Relaxed structures from a DFT study of the aqueous cleavage of the Si-O bond of SiF3-OSi(NH2)3 (a cluster model of silicon oxynitride) by HF; 3 further explicit waters

They can include metastable forms and fragments. Learned potentials proposed many of the starting structures.

The reactants' complex (4 F, 13 H, 3 N, 4 O and 2 Si atoms, singlet), relaxed in B3LYP-D4 in a continuum of water:
26
pbc="F F F"
N 0.566 2.143 -2.02
Si 0.806 1.031 -0.787
N 2.306 1.189 -0.055
N 0.49 -0.593 -1.525
O -0.316 0.967 0.417
Si -1.318 1.282 1.588
F -2.833 1.111 1.16
F -1.072 0.395 2.875
F -1.175 2.789 2.073
F 0.756 -2.236 0.496
O 2.05 -0.809 2.261
O -1.785 -1.847 0.837
O -2.343 -0.946 -1.672
H -0.14 2.014 -2.742
H 0.833 3.119 -1.918
H 3.146 1.384 -0.594
H 2.496 0.676 0.809
H 0.66 -1.342 -0.781
H 1.074 -0.801 -2.342
H -2.808 -0.1 -1.593
H 1.577 -1.397 1.61
H 2.817 -1.323 2.551
H -0.812 -2.06 0.761
H -2.209 -2.665 1.132
H -2.254 -1.279 -0.742
H -0.513 -0.701 -1.8

The products' complex (4 F, 13 H, 3 N, 4 O and 2 Si atoms, singlet), relaxed in B3LYP-D4 in a continuum of water:
26
pbc="F F F"
N 0.16 0.641 3.048
Si 0.857 0.237 1.574
N 2.513 -0.039 1.725
N 0.263 -1.376 0.921
O 0.273 1.31 0.489
Si 0.458 -0.373 -2.952
F 1.28 -1.165 -1.694
F -0.853 -1.318 -2.669
F 1.557 -0.95 -4.011
F -0.363 0.394 -4.208
O 0.669 1.066 -2.133
O -2.496 1.543 0.209
O -2.351 -1.197 -0.145
H -2.049 -1.292 -1.064
H 0.446 0.215 3.926
H 3.116 0.628 2.202
H 3.035 -0.604 1.057
H 0.752 -1.619 0.042
H -0.754 -1.35 0.659
H -2.512 -0.23 -0.034
H 0.292 1.842 -2.576
H -0.726 1.136 3.121
H -1.53 1.595 0.385
H -2.919 1.832 1.032
H 0.481 1.224 -0.481
H 0.401 -2.152 1.579

An intermediate (4 F, 13 H, 3 N, 4 O and 2 Si atoms, singlet), relaxed in B3LYP-D4 in a continuum of water:
26
pbc="F F F"
N 0.443 -2.06 -0.618
Si 0.714 -1.112 0.774
N -0.958 -1.054 1.548
N 1.869 -1.772 1.8
O 1.068 0.429 0.487
Si 0.769 2.048 0.699
F 1.428 2.769 2.017
F 2.162 2.46 -0.186
F -0.63 1.729 1.622
F -2.875 -0.352 -0.314
O -1.804 1.161 -1.783
O -0.202 2.88 -0.388
O 0.139 -0.312 -2.877
H -0.469 -2.495 -0.761
H 1.18 -2.7 -0.914
H -1.209 -1.932 2.019
H -1.007 -0.299 2.245
H 0.298 3.309 -1.099
H 2.385 -1.211 2.474
H -1.716 -0.843 0.858
H 1.926 -2.769 1.995
H -2.392 0.347 -0.981
H 0.949 0.206 -3.006
H -1.317 1.842 -1.253
H -1.085 0.642 -2.248
H 0.336 -0.911 -2.113

An intermediate (4 F, 13 H, 3 N, 4 O and 2 Si atoms, singlet), relaxed in B3LYP-D4 in a continuum of water:
26
pbc="F F F"
N -1.621 1.924 -1.841
Si -0.345 1.378 -0.883
N 0.975 2.414 -1.004
N -0.017 -0.29 -1.566
O -0.649 1.028 0.671
Si -0.104 0.93 2.219
F 0.028 -0.537 2.948
F -1.654 1.079 2.849
F 0.353 2.274 3.025
F 1.526 0.751 1.701
O 2.115 -1.352 0.052
O 0.049 -2.844 1.197
O -1.936 -2.076 -0.531
H -1.92 2.896 -1.8
H -2.388 1.311 -2.112
H 1.732 2.402 -0.324
H 1.241 2.86 -1.878
H 0.114 -0.288 -2.584
H 0.839 -0.706 -1.143
H 2.138 -0.615 0.697
H 0.838 -2.454 0.757
H 3.038 -1.583 -0.131
H -1.273 -2.434 0.113
H -0.077 -2.269 1.971
H -2.211 -2.838 -1.063
H -0.792 -0.961 -1.341

An intermediate (4 F, 13 H, 3 N, 4 O and 2 Si atoms, singlet), relaxed in B3LYP-D4 in a continuum of water:
26
pbc="F F F"
N -0.739 -0.349 2.132
Si -1.267 -0.176 0.358
N -2.829 -0.777 0.157
N -1.258 1.511 0.054
O -0.201 -1.04 -0.446
Si 1.5 -1.258 -0.676
F 1.77 -1.828 0.883
F 1.242 -2.802 -1.298
F 3.138 -1.372 -1.098
F 1.794 0.369 -0.171
O 1.241 -0.567 -2.447
O 1.666 1.167 2.399
O -0.218 1.582 -2.578
H -1.453 0.002 2.783
H 0.142 0.178 2.341
H -3.649 -0.304 0.53
H -3.001 -1.764 -0.018
H -0.553 2.088 0.516
H 0.669 0.27 -2.524
H 2.077 -0.387 -2.908
H -2.155 1.997 0.071
H -0.945 1.493 -3.213
H 2.337 0.757 2.965
H -0.564 -1.329 2.386
H 1.91 0.91 1.484
H -0.653 1.627 -1.683

An intermediate (4 F, 13 H, 3 N, 4 O and 2 Si atoms, singlet), relaxed in B3LYP-D4 in a continuum of water:
26
pbc="F F F"
N -1.425 1.625 0.308
Si 0.059 0.875 1.088
N 0.537 1.611 2.508
N 1.312 1.248 -0.163
O -0.239 -0.663 1.141
Si -1.087 -1.947 0.228
F -1.864 -3.183 -0.658
F -2.536 -1.616 1.073
F -0.641 -3.068 1.428
F 0.398 -2.292 -0.603
O -1.523 -0.759 -1.033
O 0.18 0.551 -2.618
O 2.764 -1.14 -0.01
H -2.183 1.786 0.984
H -1.277 2.512 -0.191
H 0.178 1.317 3.414
H 0.955 2.539 2.538
H 0.947 1.129 -1.147
H 1.742 2.18 -0.088
H 1.945 -1.639 -0.237
H -2.281 -1.062 -1.55
H -1.755 0.894 -0.374
H -0.452 -0.05 -2.134
H 0.785 -0.037 -3.095
H 2.07 0.524 -0.085
H 3.389 -1.336 -0.724

An intermediate (4 F, 13 H, 3 N, 4 O and 2 Si atoms, singlet), relaxed in B3LYP-D4 in a continuum of water:
26
pbc="F F F"
N -0.895 -0.821 -2.447
Si -1.26 -0.786 -0.636
N -1.58 -2.306 -0.004
N -2.608 0.207 -0.51
O 0.222 -0.323 -0.059
Si 1.361 1.2 -0.723
F -0.064 1.684 -1.522
F 1.671 0.149 -2.045
F 2.301 2.402 -1.41
F 2.615 0.487 0.123
O 0.925 2.097 0.686
O 0.89 -1.221 2.22
O 1.266 1.246 3.189
H 0.11 -0.623 -2.612
H -1.424 -0.119 -2.979
H -2.492 -2.749 -0.082
H -0.85 -2.956 0.278
H 0.102 2.593 0.582
H -2.672 1.098 -0.996
H 1.106 -0.374 2.7
H 2.162 1.475 3.478
H -1.113 -1.734 -2.867
H 1.718 -1.724 2.189
H 0.524 -0.708 0.856
H 1.178 1.622 2.268
H -3.191 0.185 0.324

An intermediate (4 F, 13 H, 3 N, 4 O and 2 Si atoms, singlet), relaxed in B3LYP-D4 in a continuum of water:
26
pbc="F F F"
N 2.056 1.599 1.943
Si 0.857 0.884 1.008
N -0.733 0.653 1.907
N 0.407 1.883 -0.267
O 1.279 -0.657 0.749
Si 1.209 -2.193 0.203
F 1.961 -2.541 -1.202
F 2.554 -2.702 1.056
F 0.269 -3.225 1.047
F -2.195 -0.834 0.256
O -0.276 -1.903 -0.831
O -2.233 0.961 -1.671
O -0.214 -0.366 -2.941
H 2.672 1.058 2.544
H 2.057 2.59 2.169
H -1.415 0.095 1.317
H -1.186 1.541 2.155
H -3.104 1.073 -2.079
H -0.459 1.748 -0.79
H -0.608 0.131 2.783
H 1.113 2.362 -0.822
H -0.156 -1.351 -1.671
H -2.351 0.294 -0.945
H -0.954 0.205 -2.611
H 0.565 0.211 -2.951
H -1.115 -1.516 -0.357
